Relaxed structures from a DFT study of O on C's site at the Si core of the basal 90° Shockley partial in SiC (P63mc)

They can include metastable forms and reference structures, such as a clean host or a free molecule. Learned potentials proposed many of the starting structures, and made any amorphous part.

The defect in the dipole's cell (C447OSi448, charge +3, net moment 1 μB), relaxed in r2SCAN:
896
Lattice="19.5527 -20.1928 -1.5565 17.7566 20.1928 1.5522 0 0 12.3107" pbc="T T T"
Si 8.976 -2.385 -0.185
C 8.892 -5.501 -0.063
C 17.567 -17.965 -0.008
Si 19.367 -17.341 -0.005
C 19.448 -15.449 -0.008
Si 15.937 -14.792 -0.009
Si 21.241 -14.826 -0.01
C 15.966 -12.905 -0.01
C 21.28 -12.922 -0.012
Si 14.204 -12.272 -0.01
Si 19.51 -12.289 -0.011
Si 24.852 -12.319 -0.02
C 14.204 -10.401 -0.012
C 19.52 -10.395 -0.011
C 24.866 -10.402 -0.015
Si 12.429 -9.786 -0.013
Si 17.742 -9.766 -0.011
Si 23.084 -9.766 -0.013
Si 28.437 -9.777 -0.016
C 12.414 -7.915 -0.019
C 17.724 -7.871 -0.011
C 23.079 -7.845 -0.011
C 28.446 -7.843 -0.01
Si 8.884 -7.348 -0.035
Si 14.172 -7.28 -0.012
Si 19.49 -7.244 -0.01
Si 24.862 -7.227 -0.01
Si 30.241 -7.221 -0.017
C 14.134 -5.404 -0.01
C 19.444 -5.349 -0.01
C 24.843 -5.275 -0.005
C 30.264 -5.295 -0.02
Si 10.646 -4.884 -0.019
Si 5.41 -4.809 -0.02
Si 15.876 -4.747 -0.008
Si 21.201 -4.712 -0.011
Si 26.675 -4.704 0.025
Si 32.089 -4.698 -0.01
C 10.656 -3.055 -0.009
C 5.49 -2.923 -0.018
C 15.78 -2.855 -0.002
C 21.098 -2.809 -0.015
C 32.158 -2.788 -0.014
Si 24.774 -2.576 0.011
Si 13.99 -2.253 0.002
Si 3.79 -2.236 0.012
Si 19.263 -2.196 -0.009
Si 30.381 -2.119 -0.024
C 13.791 -0.365 0.026
C 19.07 -0.308 -0.006
C 35.995 -0.303 0.004
C 26.63 -2.754 0.084
C 4.052 -0.344 0.073
Si 5.932 0.243 0.124
Si 11.992 0.229 0.07
Si 27.143 0.53 0.336
Si 9.407 0.204 1.201
C 8.074 -3.025 1.362
Si 25.071 0.571 1.406
C 8.968 2.094 1.413
C 20.224 -17.98 1.536
C 22.115 -15.466 1.531
C 16.797 -15.433 1.53
Si 23.918 -14.855 1.523
Si 18.582 -14.807 1.529
C 13.322 -12.884 1.53
C 18.619 -12.912 1.528
C 23.951 -12.941 1.522
Si 16.854 -12.28 1.528
Si 22.177 -12.3 1.526
C 11.549 -10.409 1.527
C 16.859 -10.398 1.527
C 22.191 -10.395 1.527
C 27.541 -10.415 1.523
Si 9.773 -9.801 1.524
Si 15.084 -9.774 1.527
Si 20.408 -9.766 1.528
Si 25.762 -9.77 1.525
C 9.767 -7.94 1.511
C 15.066 -7.892 1.525
C 20.394 -7.861 1.528
C 25.765 -7.838 1.529
Si 11.531 -7.321 1.526
Si 16.825 -7.256 1.528
Si 22.167 -7.239 1.53
Si 27.56 -7.22 1.539
C 6.258 -5.452 1.516
C 11.512 -5.462 1.529
C 16.778 -5.369 1.53
C 22.124 -5.331 1.529
Si 8.031 -4.873 1.457
Si 13.244 -4.785 1.529
Si 18.528 -4.726 1.53
Si 29.399 -4.677 1.537
C 2.887 -2.869 1.543
C 13.172 -2.895 1.54
C 18.422 -2.83 1.531
C 23.804 -2.777 1.53
C 29.456 -2.769 1.539
Si 6.374 -2.356 1.527
Si 11.398 -2.31 1.525
Si 16.611 -2.215 1.539
Si 21.944 -2.172 1.515
Si 33.113 -2.181 1.532
C 21.741 -0.28 1.507
C 33.326 -0.284 1.517
Si 19.89 0.343 1.534
Si 35.154 0.34 1.536
Si 29.91 0.404 1.51
C 14.385 2.178 1.549
C 19.726 2.229 1.539
C 24.9 2.389 1.548
Si 5.181 2.794 1.545
Si 10.753 2.755 1.515
Si 16.151 2.826 1.544
Si 21.451 2.899 1.549
Si 31.856 2.899 1.543
C 5.246 4.696 1.536
C 10.688 4.658 1.53
C 16.068 4.714 1.541
C 21.392 4.767 1.546
C 31.913 4.778 1.546
Si 7.055 5.302 1.508
Si 12.469 5.313 1.539
Si 17.833 5.363 1.542
Si 28.424 5.465 1.549
C 7.076 7.226 1.527
C 12.445 7.224 1.54
C 17.798 7.255 1.542
C 23.118 7.292 1.547
C 28.423 7.322 1.544
Si 10.655 7.846 1.537
Si 16.011 7.872 1.542
Si 21.338 7.9 1.544
Si 26.65 7.926 1.549
C 10.66 9.767 1.542
C 16.007 9.766 1.544
C 21.329 9.772 1.543
C 26.644 9.78 1.539
Si 14.231 10.399 1.544
Si 19.557 10.403 1.544
Si 24.867 10.392 1.54
C 14.252 12.308 1.548
C 19.572 12.291 1.545
C 24.867 12.255 1.535
Si 16.043 12.929 1.548
Si 21.348 12.904 1.543
C 21.39 14.784 1.544
C 27.572 -5.293 1.555
Si 23.891 -4.725 1.556
Si 27.681 -2.124 1.62
C 11.159 -0.421 1.592
C 1.339 -0.316 1.555
C 16.401 -0.33 1.555
Si 3.151 0.303 1.57
Si 14.571 0.287 1.581
C 3.349 2.194 1.553
C 30.071 2.285 1.557
Si 26.658 3.011 1.588
C 26.658 4.849 1.571
Si 23.139 5.424 1.553
C 16.095 14.825 1.551
Si 17.894 15.451 1.551
C 18 17.348 1.558
Si 16.254 17.993 1.556
C 28.118 -0.246 1.705
C 6.745 -0.521 1.759
C 8.278 -0.526 2.472
Si 8.81 -2.356 2.906
Si 8.884 -7.335 3.046
C 8.881 -5.477 3.02
Si 10.62 -4.829 3.049
Si 24.712 -2.13 3.049
C 30.746 -0.255 3.035
C 24.42 -0.24 2.96
Si 7.941 2.716 2.972
C 7.953 4.639 3.026
C 17.564 -17.964 3.07
Si 19.364 -17.34 3.072
C 19.446 -15.448 3.069
Si 15.946 -14.781 3.07
Si 21.239 -14.824 3.068
C 15.971 -12.899 3.069
C 21.279 -12.921 3.065
Si 14.207 -12.273 3.07
Si 19.509 -12.289 3.067
Si 24.854 -12.321 3.058
C 14.206 -10.404 3.067
C 19.52 -10.395 3.067
C 24.867 -10.403 3.064
Si 12.432 -9.791 3.065
Si 17.741 -9.767 3.067
Si 23.084 -9.766 3.066
Si 28.437 -9.776 3.066
C 12.42 -7.925 3.059
C 17.723 -7.872 3.067
C 23.079 -7.848 3.067
C 28.447 -7.843 3.077
Si 14.175 -7.281 3.063
Si 19.49 -7.243 3.069
Si 24.862 -7.222 3.071
Si 30.241 -7.222 3.077
C 14.138 -5.405 3.063
C 19.442 -5.348 3.068
C 24.841 -5.298 3.073
C 30.266 -5.298 3.087
Si 5.411 -4.814 3.066
Si 15.876 -4.745 3.069
Si 21.201 -4.708 3.071
Si 32.093 -4.706 3.078
Si 26.633 -4.646 3.079
C 5.496 -2.938 3.074
C 10.578 -2.935 3.056
C 15.777 -2.852 3.076
C 21.103 -2.807 3.057
C 32.174 -2.801 3.083
C 26.586 -2.698 3.076
Si 3.785 -2.246 3.082
Si 13.982 -2.246 3.084
Si 19.269 -2.197 3.068
Si 30.405 -2.141 3.083
C 13.706 -0.365 3.138
C 3.97 -0.349 3.112
C 19.066 -0.312 3.065
C 35.99 -0.302 3.08
Si 5.766 0.24 3.148
Si 0.502 0.322 3.097
Si 17.249 0.316 3.081
Si 22.548 0.382 3.052
Si 32.553 0.375 3.069
C 6.066 2.131 3.068
C 11.664 2.119 3.086
C 17.073 2.207 3.08
C 22.352 2.258 3.077
C 32.692 2.257 3.083
C 27.516 2.378 3.139
Si 2.485 2.83 3.095
Si 13.452 2.782 3.089
Si 18.818 2.853 3.08
Si 34.483 2.875 3.081
Si 24.059 2.952 3.104
Si 29.276 3.004 3.085
C 13.378 4.68 3.08
C 18.741 4.736 3.079
C 24.028 4.809 3.099
C 29.293 4.845 3.086
Si 9.758 5.274 3.065
Si 15.155 5.337 3.081
Si 20.493 5.39 3.085
Si 31.067 5.44 3.083
Si 25.778 5.458 3.108
C 9.758 7.204 3.075
C 15.123 7.239 3.081
C 20.462 7.271 3.083
C 25.769 7.315 3.091
Si 7.978 7.853 3.07
Si 13.333 7.857 3.081
Si 18.68 7.886 3.082
Si 23.992 7.916 3.086
Si 29.309 7.925 3.084
C 13.333 9.765 3.083
C 18.672 9.77 3.082
C 23.984 9.776 3.08
Si 11.556 10.41 3.082
Si 16.898 10.402 3.083
Si 22.211 10.399 3.081
C 11.571 12.338 3.086
C 16.919 12.3 3.086
C 22.218 12.275 3.081
Si 13.371 12.945 3.085
Si 18.701 12.921 3.085
Si 23.992 12.874 3.074
C 18.753 14.811 3.088
C 13.411 14.85 3.088
Si 20.541 15.43 3.086
Si 15.225 15.465 3.089
C 15.32 17.367 3.092
Si 18.911 17.98 3.097
Si 11.822 0.22 3.187
Si 27.809 0.581 3.362
Si 8.34 0.213 4.294
C 8.059 -3.005 4.496
Si 30.034 0.544 4.538
C 8.796 2.081 4.503
C 20.223 -17.978 4.61
Si 22.035 -17.36 4.613
C 22.114 -15.465 4.605
C 16.797 -15.434 4.609
Si 23.917 -14.853 4.597
Si 18.582 -14.808 4.609
C 13.32 -12.889 4.609
C 18.619 -12.913 4.607
C 23.951 -12.94 4.597
Si 16.855 -12.28 4.608
Si 22.177 -12.3 4.603
C 11.549 -10.408 4.604
C 16.859 -10.397 4.607
C 22.191 -10.395 4.605
C 27.539 -10.416 4.6
Si 9.774 -9.802 4.599
Si 15.084 -9.772 4.606
Si 20.409 -9.764 4.606
Si 25.762 -9.767 4.604
C 9.767 -7.942 4.584
C 15.065 -7.889 4.604
C 20.396 -7.859 4.606
C 25.764 -7.837 4.608
Si 11.53 -7.319 4.589
Si 16.825 -7.255 4.606
Si 22.17 -7.229 4.607
Si 27.549 -7.198 4.614
C 6.259 -5.458 4.598
C 11.511 -5.456 4.582
C 16.778 -5.369 4.607
C 22.132 -5.322 4.605
C 27.539 -5.254 4.625
Si 8.023 -4.864 4.556
Si 13.25 -4.796 4.603
Si 18.528 -4.726 4.608
Si 23.907 -4.677 4.609
Si 29.347 -4.629 4.614
C 2.889 -2.863 4.623
C 13.187 -2.917 4.612
C 18.424 -2.831 4.607
C 23.825 -2.764 4.589
C 29.341 -2.648 4.613
Si 11.418 -2.363 4.626
Si 6.378 -2.297 4.61
Si 16.615 -2.215 4.614
Si 21.958 -2.171 4.597
Si 33.128 -2.181 4.615
C 1.353 -0.316 4.644
C 16.417 -0.33 4.62
C 21.708 -0.289 4.572
C 33.341 -0.284 4.613
Si 14.598 0.289 4.638
Si 19.893 0.337 4.6
Si 35.158 0.339 4.621
Si 25.135 0.41 4.578
C 3.363 2.189 4.636
C 14.4 2.181 4.622
C 19.722 2.225 4.614
C 24.959 2.29 4.624
C 30.111 2.375 4.628
Si 10.683 2.682 4.598
Si 5.201 2.78 4.629
Si 16.159 2.828 4.619
Si 21.454 2.88 4.618
Si 31.89 2.94 4.625
C 10.655 4.617 4.61
C 5.253 4.686 4.616
C 16.072 4.715 4.618
C 21.392 4.758 4.62
C 26.661 4.836 4.648
C 31.927 4.803 4.623
Si 7.062 5.288 4.588
Si 12.451 5.293 4.616
Si 17.836 5.363 4.619
Si 23.135 5.43 4.628
Si 28.424 5.456 4.635
C 7.079 7.218 4.604
C 12.436 7.213 4.618
C 17.8 7.255 4.62
C 23.114 7.297 4.624
C 28.425 7.317 4.624
Si 10.653 7.846 4.614
Si 16.012 7.872 4.62
Si 21.337 7.902 4.622
Si 26.651 7.924 4.627
C 10.66 9.767 4.619
C 16.008 9.767 4.621
C 21.328 9.773 4.62
C 26.644 9.778 4.616
Si 14.231 10.402 4.621
Si 19.556 10.403 4.621
Si 24.869 10.393 4.618
C 14.252 12.311 4.624
C 19.572 12.29 4.623
C 24.869 12.259 4.612
Si 16.043 12.93 4.624
Si 21.347 12.903 4.621
C 16.095 14.827 4.627
C 21.389 14.782 4.623
Si 17.894 15.452 4.628
C 17.999 17.351 4.635
Si 16.252 17.994 4.633
Si 27.416 -2.088 4.672
C 6.594 -0.402 4.689
Si 3.179 0.298 4.669
Si 26.665 2.988 4.681
C 11.029 -0.534 4.835
C 26.96 -0.229 4.78
C 9.486 -0.554 5.513
Si 8.977 -2.385 5.97
C 17.57 -17.965 6.146
Si 19.368 -17.341 6.15
C 19.449 -15.449 6.147
Si 15.938 -14.792 6.148
Si 21.241 -14.825 6.146
C 15.967 -12.904 6.146
C 21.281 -12.922 6.143
Si 14.205 -12.271 6.146
Si 19.511 -12.289 6.145
Si 24.852 -12.318 6.136
C 14.204 -10.401 6.144
C 19.521 -10.395 6.144
C 24.865 -10.402 6.141
Si 12.429 -9.786 6.142
Si 17.742 -9.765 6.145
Si 23.084 -9.762 6.143
Si 28.436 -9.774 6.139
C 12.414 -7.914 6.137
C 17.724 -7.871 6.145
C 23.079 -7.845 6.145
C 28.445 -7.839 6.146
Si 8.884 -7.348 6.12
Si 14.173 -7.28 6.143
Si 19.49 -7.242 6.145
Si 24.86 -7.21 6.145
Si 30.24 -7.22 6.14
C 8.892 -5.501 6.092
C 14.135 -5.404 6.146
C 19.443 -5.348 6.145
C 24.836 -5.287 6.149
C 30.264 -5.296 6.138
Si 10.647 -4.885 6.136
Si 5.41 -4.809 6.135
Si 15.877 -4.747 6.148
Si 21.203 -4.708 6.143
Si 32.088 -4.7 6.147
C 10.656 -3.055 6.146
C 5.49 -2.923 6.137
C 21.1 -2.807 6.139
C 32.162 -2.789 6.144
Si 19.271 -2.195 6.146
Si 30.382 -2.131 6.137
C 19.067 -0.31 6.147
C 24.262 -0.261 6.086
C 30.633 -0.231 6.104
Si 22.5 0.362 6.117
Si 32.516 0.376 6.143
C 11.691 2.121 6.141
C 22.348 2.25 6.146
Si 7.953 2.72 6.091
C 7.957 4.643 6.126
Si 9.759 5.277 6.144
Si 7.978 7.853 6.147
Si 26.626 -4.631 6.183
C 15.783 -2.855 6.154
C 26.576 -2.684 6.238
Si 13.992 -2.253 6.157
Si 3.79 -2.236 6.167
Si 24.66 -2.124 6.159
C 13.793 -0.366 6.181
C 4.052 -0.344 6.228
C 36 -0.303 6.154
Si 11.993 0.229 6.226
Si 0.497 0.323 6.171
Si 17.243 0.315 6.163
C 6.097 2.14 6.185
C 17.07 2.206 6.16
C 32.687 2.256 6.161
C 27.508 2.359 6.231
Si 13.465 2.794 6.152
Si 18.819 2.849 6.156
Si 24.059 2.947 6.152
Si 34.481 2.873 6.164
Si 29.259 2.96 6.193
C 13.383 4.687 6.155
C 18.741 4.733 6.158
C 24.028 4.807 6.157
C 29.289 4.821 6.172
Si 15.158 5.34 6.156
Si 20.495 5.384 6.159
Si 31.061 5.431 6.166
Si 25.779 5.453 6.181
C 9.759 7.207 6.152
C 15.124 7.24 6.158
C 20.463 7.268 6.16
C 25.769 7.313 6.167
Si 13.334 7.856 6.156
Si 18.68 7.885 6.159
Si 23.993 7.914 6.163
Si 29.31 7.927 6.161
C 13.335 9.763 6.158
C 18.672 9.769 6.16
C 23.984 9.775 6.157
Si 11.558 10.405 6.159
Si 16.898 10.401 6.161
Si 22.211 10.398 6.159
C 11.577 12.327 6.164
C 16.919 12.3 6.163
C 22.218 12.274 6.158
Si 13.373 12.942 6.165
Si 18.701 12.922 6.162
Si 23.992 12.872 6.153
C 13.418 14.847 6.169
C 18.753 14.812 6.165
Si 20.541 15.433 6.164
Si 15.229 15.464 6.168
C 15.329 17.365 6.172
Si 18.913 17.981 6.177
Si 5.932 0.243 6.279
Si 27.183 0.551 6.534
Si 9.407 0.204 7.357
C 8.073 -3.025 7.518
Si 8.031 -4.873 7.612
Si 25.08 0.546 7.553
C 8.968 2.094 7.568
C 20.225 -17.98 7.692
C 22.115 -15.466 7.686
C 16.8 -15.433 7.686
Si 23.918 -14.855 7.678
Si 18.582 -14.807 7.685
C 13.322 -12.883 7.685
C 18.62 -12.912 7.683
C 23.951 -12.941 7.677
Si 16.855 -12.28 7.684
Si 22.177 -12.3 7.681
C 11.549 -10.408 7.682
C 16.86 -10.397 7.683
C 22.191 -10.395 7.682
C 27.54 -10.415 7.677
Si 9.773 -9.801 7.679
Si 15.084 -9.774 7.683
Si 20.408 -9.764 7.683
Si 25.762 -9.767 7.679
C 9.767 -7.94 7.667
C 15.066 -7.892 7.681
C 20.394 -7.86 7.684
C 25.765 -7.837 7.682
Si 11.531 -7.321 7.681
Si 16.825 -7.256 7.683
Si 22.168 -7.231 7.682
Si 27.554 -7.205 7.687
C 6.258 -5.452 7.672
C 11.512 -5.462 7.684
C 16.779 -5.369 7.686
C 22.125 -5.328 7.684
C 27.561 -5.275 7.698
Si 13.244 -4.785 7.684
Si 18.529 -4.725 7.684
Si 23.895 -4.683 7.679
Si 29.391 -4.67 7.689
C 2.887 -2.869 7.698
C 13.173 -2.895 7.695
C 18.426 -2.83 7.688
C 23.792 -2.779 7.688
C 29.455 -2.766 7.693
Si 6.374 -2.356 7.682
Si 11.398 -2.31 7.681
Si 16.614 -2.215 7.695
Si 21.948 -2.173 7.682
Si 33.12 -2.18 7.689
C 11.16 -0.421 7.747
C 1.339 -0.316 7.709
C 16.404 -0.33 7.712
C 21.709 -0.289 7.674
C 33.351 -0.285 7.67
Si 3.151 0.303 7.725
Si 14.573 0.286 7.737
Si 19.896 0.337 7.686
Si 35.163 0.338 7.688
Si 29.926 0.4 7.701
C 3.349 2.194 7.708
C 14.385 2.178 7.704
C 19.727 2.225 7.693
C 30.076 2.287 7.719
C 24.906 2.387 7.705
Si 5.181 2.795 7.701
Si 10.753 2.755 7.67
Si 16.151 2.825 7.698
Si 21.46 2.879 7.687
Si 31.856 2.9 7.708
C 5.246 4.696 7.691
C 10.688 4.658 7.686
C 16.068 4.714 7.696
C 21.395 4.756 7.697
C 26.661 4.849 7.73
C 31.915 4.779 7.702
Si 7.055 5.302 7.664
Si 12.468 5.313 7.694
Si 17.833 5.362 7.695
Si 23.141 5.417 7.703
Si 28.423 5.466 7.707
C 7.076 7.226 7.682
C 12.444 7.225 7.696
C 17.798 7.254 7.697
C 23.118 7.288 7.702
C 28.424 7.324 7.699
Si 10.655 7.847 7.693
Si 16.011 7.872 7.698
Si 21.339 7.898 7.698
Si 26.65 7.925 7.703
C 10.659 9.768 7.697
C 16.008 9.766 7.699
C 21.329 9.771 7.697
C 26.644 9.78 7.694
Si 14.231 10.399 7.699
Si 19.557 10.402 7.699
Si 24.867 10.391 7.695
C 14.253 12.308 7.703
C 19.573 12.291 7.7
C 24.867 12.255 7.691
Si 16.043 12.929 7.703
Si 21.348 12.904 7.698
C 16.096 14.825 7.706
C 21.39 14.784 7.699
Si 17.894 15.451 7.706
C 18.001 17.348 7.713
Si 16.256 17.993 7.711
Si 27.671 -2.104 7.753
Si 26.655 3.004 7.76
C 6.745 -0.521 7.915
C 28.148 -0.244 7.896
C 8.278 -0.526 8.627
Si 8.81 -2.356 9.061
Si 7.941 2.716 9.127
C 17.567 -17.965 9.226
Si 19.364 -17.34 9.228
C 19.447 -15.448 9.225
Si 15.946 -14.781 9.225
Si 21.239 -14.824 9.223
C 15.973 -12.898 9.224
C 21.279 -12.921 9.22
Si 14.207 -12.274 9.225
Si 19.509 -12.289 9.222
Si 24.854 -12.32 9.213
C 14.206 -10.404 9.223
C 19.52 -10.395 9.222
C 24.867 -10.403 9.218
Si 12.432 -9.791 9.22
Si 17.741 -9.766 9.223
Si 23.084 -9.765 9.22
Si 28.437 -9.776 9.217
C 12.42 -7.925 9.215
C 17.723 -7.872 9.223
C 23.079 -7.847 9.221
C 28.447 -7.842 9.224
Si 8.884 -7.335 9.201
Si 14.175 -7.281 9.218
Si 19.49 -7.243 9.222
Si 24.861 -7.22 9.218
Si 30.241 -7.22 9.23
C 8.881 -5.477 9.175
C 14.138 -5.405 9.219
C 19.443 -5.348 9.224
C 24.839 -5.296 9.216
C 30.267 -5.295 9.239
Si 5.411 -4.814 9.221
Si 10.62 -4.828 9.204
Si 15.876 -4.745 9.224
Si 21.202 -4.708 9.219
Si 32.094 -4.704 9.231
Si 26.631 -4.644 9.222
C 5.496 -2.938 9.229
C 10.578 -2.935 9.211
C 15.778 -2.852 9.231
C 21.104 -2.807 9.23
C 32.178 -2.804 9.239
C 26.58 -2.7 9.226
Si 3.785 -2.246 9.238
Si 13.982 -2.246 9.239
Si 19.27 -2.197 9.228
Si 24.707 -2.127 9.185
Si 30.417 -2.119 9.228
C 19.069 -0.312 9.226
C 35.994 -0.302 9.237
C 24.397 -0.241 9.164
C 30.803 -0.249 9.188
Si 17.25 0.316 9.239
Si 22.544 0.379 9.187
Si 32.558 0.363 9.22
C 6.066 2.131 9.224
C 11.664 2.119 9.241
C 17.073 2.207 9.235
C 22.349 2.256 9.233
C 32.701 2.253 9.238
Si 13.452 2.782 9.244
Si 18.818 2.853 9.228
Si 24.056 2.949 9.244
Si 34.483 2.873 9.237
C 7.953 4.639 9.181
C 13.378 4.68 9.235
C 18.741 4.735 9.233
C 29.293 4.847 9.241
Si 9.758 5.274 9.22
Si 15.155 5.337 9.236
Si 20.493 5.389 9.231
Si 31.067 5.44 9.241
C 9.758 7.204 9.23
C 15.123 7.239 9.236
C 20.462 7.271 9.236
C 25.768 7.316 9.246
Si 7.978 7.853 9.224
Si 13.333 7.857 9.236
Si 18.68 7.886 9.236
Si 23.992 7.916 9.24
Si 29.31 7.925 9.239
C 13.334 9.765 9.238
C 18.672 9.77 9.237
C 23.983 9.776 9.235
Si 11.556 10.41 9.237
Si 16.899 10.401 9.238
Si 22.211 10.399 9.236
C 11.571 12.338 9.241
C 16.919 12.299 9.241
C 22.218 12.275 9.236
Si 13.371 12.945 9.241
Si 18.701 12.921 9.24
Si 23.991 12.875 9.229
C 13.413 14.849 9.243
C 18.754 14.81 9.243
Si 20.541 15.43 9.241
Si 15.227 15.464 9.245
C 15.325 17.365 9.248
C 13.706 -0.365 9.293
C 3.969 -0.348 9.268
Si 5.765 0.24 9.303
Si 11.822 0.22 9.342
Si 0.503 0.322 9.253
C 27.514 2.368 9.306
Si 2.485 2.83 9.25
Si 29.272 3.002 9.253
C 24.028 4.807 9.255
Si 25.779 5.458 9.26
Si 18.911 17.98 9.253
Si 27.849 0.556 9.601
Si 8.34 0.213 10.449
Si 29.957 0.532 10.645
C 9.767 -7.942 10.739
Si 11.53 -7.319 10.745
C 11.511 -5.456 10.737
Si 8.023 -4.864 10.711
Si 23.902 -4.715 10.736
C 8.059 -3.004 10.651
C 21.74 -0.282 10.744
Si 25.125 0.438 10.699
C 8.796 2.081 10.658
Si 7.062 5.288 10.743
C 20.222 -17.978 10.766
Si 22.035 -17.36 10.768
C 22.114 -15.465 10.76
C 16.797 -15.435 10.764
Si 23.917 -14.854 10.753
Si 18.581 -14.809 10.764
C 13.318 -12.891 10.764
C 18.619 -12.913 10.762
C 23.951 -12.94 10.752
Si 16.855 -12.28 10.763
Si 22.177 -12.3 10.758
C 11.549 -10.409 10.759
C 16.859 -10.397 10.762
C 22.191 -10.395 10.76
C 27.54 -10.416 10.754
Si 9.773 -9.802 10.754
Si 15.084 -9.773 10.761
Si 20.409 -9.765 10.761
Si 25.762 -9.77 10.757
C 15.065 -7.89 10.76
C 20.396 -7.859 10.761
C 25.764 -7.835 10.76
Si 16.825 -7.256 10.761
Si 22.17 -7.236 10.759
Si 27.555 -7.211 10.761
C 6.259 -5.458 10.753
C 16.778 -5.369 10.763
C 22.131 -5.324 10.761
C 27.549 -5.27 10.767
Si 13.25 -4.796 10.758
Si 18.528 -4.726 10.762
Si 29.353 -4.626 10.762
C 2.889 -2.863 10.778
C 13.187 -2.917 10.767
C 18.421 -2.831 10.765
C 23.84 -2.754 10.758
C 29.333 -2.636 10.764
Si 11.417 -2.363 10.781
Si 6.378 -2.297 10.765
Si 16.612 -2.215 10.77
Si 21.954 -2.17 10.768
Si 33.13 -2.179 10.769
Si 27.405 -2.099 10.806
C 6.594 -0.402 10.845
C 1.352 -0.316 10.801
C 16.416 -0.329 10.777
C 33.351 -0.284 10.771
Si 3.178 0.298 10.826
Si 14.597 0.289 10.794
Si 19.887 0.343 10.756
Si 35.157 0.338 10.778
C 3.363 2.189 10.792
C 14.401 2.181 10.777
C 19.72 2.228 10.769
C 24.946 2.289 10.789
C 30.127 2.379 10.78
Si 10.683 2.682 10.754
Si 5.2 2.78 10.784
Si 16.159 2.829 10.774
Si 21.444 2.899 10.757
Si 31.886 2.937 10.776
Si 26.666 2.989 10.826
C 10.655 4.617 10.765
C 5.253 4.686 10.772
C 16.073 4.716 10.773
C 21.389 4.768 10.772
C 26.656 4.836 10.805
C 31.932 4.804 10.777
Si 12.451 5.293 10.771
Si 17.836 5.364 10.773
Si 23.133 5.435 10.778
Si 28.423 5.455 10.787
C 7.079 7.218 10.759
C 12.437 7.213 10.773
C 17.8 7.255 10.775
C 23.114 7.299 10.779
C 28.423 7.317 10.78
Si 10.653 7.847 10.769
Si 16.013 7.872 10.775
Si 21.336 7.902 10.776
Si 26.651 7.925 10.781
C 10.66 9.767 10.774
C 16.008 9.767 10.776
C 21.327 9.774 10.775
C 26.644 9.779 10.771
Si 14.231 10.402 10.776
Si 19.556 10.403 10.776
Si 24.868 10.393 10.772
C 14.252 12.31 10.779
C 19.571 12.291 10.778
C 24.868 12.259 10.767
Si 16.043 12.93 10.78
Si 21.347 12.903 10.776
C 16.096 14.825 10.783
C 21.389 14.782 10.778
Si 17.894 15.452 10.783
C 18.001 17.351 10.79
Si 16.254 17.993 10.789
C 11.028 -0.534 10.99
C 26.827 -0.269 10.964
C 9.486 -0.554 11.668
C 30.629 -0.225 12.244
O 24.14 0.007 12.239
Si 7.952 2.72 12.246
Si 0.495 0.324 12.329
Si 17.239 0.317 12.319
Si 32.493 0.373 12.284
Si 22.412 0.451 12.274
C 6.097 2.14 12.34
C 11.691 2.121 12.297
C 17.07 2.207 12.316
C 22.33 2.291 12.304
C 32.688 2.254 12.315
Si 13.464 2.795 12.307
Si 18.817 2.853 12.312
Si 29.262 2.95 12.328
Si 34.478 2.87 12.316
Si 24.053 2.97 12.306
C 7.957 4.643 12.281
C 13.383 4.687 12.31
C 18.74 4.735 12.313
C 24.024 4.816 12.313
C 29.284 4.815 12.326
Si 9.759 5.277 12.3
Si 15.158 5.34 12.311
Si 20.492 5.39 12.314
Si 31.06 5.428 12.316
Si 25.779 5.46 12.333
C 9.759 7.207 12.307
C 15.125 7.241 12.313
C 20.462 7.271 12.315
C 25.768 7.316 12.323
Si 7.978 7.853 12.301
Si 13.334 7.856 12.311
Si 18.68 7.886 12.315
Si 23.992 7.917 12.318
Si 29.309 7.926 12.316
C 13.335 9.763 12.314
C 18.672 9.77 12.315
C 23.984 9.776 12.312
Si 11.558 10.405 12.314
Si 16.898 10.402 12.316
Si 22.21 10.399 12.314
C 11.577 12.327 12.318
C 16.919 12.3 12.319
C 22.218 12.275 12.314
Si 13.373 12.942 12.32
Si 18.701 12.922 12.318
Si 23.992 12.872 12.308
C 13.418 14.845 12.324
C 18.753 14.812 12.321
Si 20.541 15.433 12.32
Si 15.229 15.463 12.323
C 15.331 17.364 12.328
Si 18.912 17.981 12.333
C 27.498 2.34 12.377
